Relaxed structures: Pnnm NiSb2(010) on Im-3m Ta(110)

3 cells of NiSb2(010) on 8 of Ta(110), with [101] along [001]; the film is strained by +4.0% and −1.1% in the plane and −1.1% along its normal. The learned potential PET-MAD placed the film on the substrate, for up to three pairs of terminations. DFT then relaxed up to 6 Å on each side of the interface, with the rest of the substrate held and the rest of the film rigid, and the same atoms of each slab alone.

The interface (12 Ni, 24 Sb and 40 Ta atoms), relaxed in r2SCAN+rVV10:
76
Lattice="3.8036 5.3791 0 -7.6072 5.3791 0 0 0 35.84" pbc="T T F"
Ta -0.95 2.687 6.878
Ta -4.754 5.377 6.878
Ta -1.901 5.377 6.878
Ta 0.952 5.377 6.878
Ta -5.705 8.066 6.878
Ta -2.852 8.066 6.878
Ta 0.001 8.066 6.878
Ta -3.803 10.756 6.878
Ta -1.902 1.344 9.083
Ta 0.951 1.344 9.083
Ta -5.705 4.034 9.083
Ta -2.852 4.034 9.083
Ta 0 4.034 9.083
Ta 2.853 4.034 9.083
Ta -3.803 6.723 9.083
Ta -0.951 6.723 9.083
Ta 0 0 11.447
Ta -3.804 2.69 11.447
Ta -0.951 2.69 11.447
Ta 1.902 2.69 11.447
Ta -4.755 5.379 11.447
Ta -1.902 5.379 11.447
Ta 0.951 5.379 11.447
Ta -2.853 8.069 11.447
Ta 0.922 1.332 13.73
Ta -2.852 4.063 13.733
Ta -0.96 6.7 13.724
Ta -1.935 9.381 13.729
Ta -1.903 1.361 13.777
Ta 0.008 4.029 13.769
Ta 2.837 4.045 13.76
Ta -3.814 6.733 13.765
Ta -0.065 8.09 15.913
Ta -4.868 5.261 15.961
Ta -1.877 5.421 16.034
Ta -5.69 7.95 15.958
Ta -0.011 0.051 16.06
Ta -0.882 2.769 16.103
Ta 0.952 5.392 16.087
Ta -2.84 8.092 16.135
Sb -2.689 2.02 18.231
Sb 2.371 4.045 18.201
Sb -3.74 5.992 18.244
Ni -4.707 3.561 18.678
Ni -6.019 7.02 18.717
Ni 0.24 5.181 18.934
Sb -6.723 4.769 19.638
Sb -0.426 2.891 19.679
Sb -1.585 6.689 19.825
Sb -3.591 3.913 21.059
Sb -4.904 7.427 21.107
Sb 1.417 5.6 21.192
Ni -4.083 9.736 21.941
Ni -1.578 2.542 21.955
Ni -2.831 6.196 21.996
Sb 0.494 1.277 22.802
Sb -0.817 4.844 22.843
Sb -2.011 8.5 22.792
Sb -2.698 2.182 24.212
Sb 2.374 3.975 24.212
Sb -3.966 5.768 24.212
Ni -4.754 3.472 25.052
Ni 0.318 5.265 25.052
Ni -6.022 7.058 25.052
Sb -0.459 2.973 25.871
Sb -1.727 6.559 25.871
Sb -2.995 10.145 25.871
Sb -3.827 3.796 27.472
Sb 1.245 5.589 27.472
Sb -5.094 7.382 27.472
Ni -1.655 2.547 27.963
Ni -2.923 6.133 27.963
Ni -4.19 9.719 27.963
Sb 0.16 1.171 29.023
Sb -1.108 4.757 29.023
Sb -2.375 8.343 29.023

The strained slab of Pnnm NiSb2(010) alone (12 Ni and 24 Sb atoms), relaxed in r2SCAN+rVV10:
36
Lattice="3.8036 5.3791 0 -7.6072 5.3791 0 0 0 25.6" pbc="T T F"
Sb 1.966 3.808 7.334
Sb -4.373 5.601 7.334
Sb 0.698 7.394 7.334
Ni 0.155 5.181 8.363
Ni -6.185 6.974 8.363
Ni -1.113 8.767 8.363
Sb -0.724 2.848 8.861
Sb -1.992 6.434 8.861
Sb -3.259 10.02 8.861
Sb -3.623 3.832 10.404
Sb 1.449 5.625 10.404
Sb -4.891 7.418 10.404
Ni -1.603 2.528 11.268
Ni -2.871 6.114 11.268
Ni -4.139 9.7 11.268
Sb 0.462 1.245 12.092
Sb -0.806 4.831 12.092
Sb -2.073 8.417 12.092
Sb -2.725 2.135 13.498
Sb 2.347 3.928 13.498
Sb -3.993 5.721 13.498
Ni -4.781 3.425 14.338
Ni 0.291 5.218 14.338
Ni -6.049 7.011 14.338
Sb -0.486 2.925 15.157
Sb -1.754 6.511 15.157
Sb -3.022 10.098 15.157
Sb -3.854 3.749 16.758
Sb 1.218 5.542 16.758
Sb -5.122 7.335 16.758
Ni -1.682 2.499 17.249
Ni -2.95 6.086 17.249
Ni -4.218 9.672 17.249
Sb 0.133 1.124 18.309
Sb -1.135 4.71 18.309
Sb -2.402 8.296 18.309
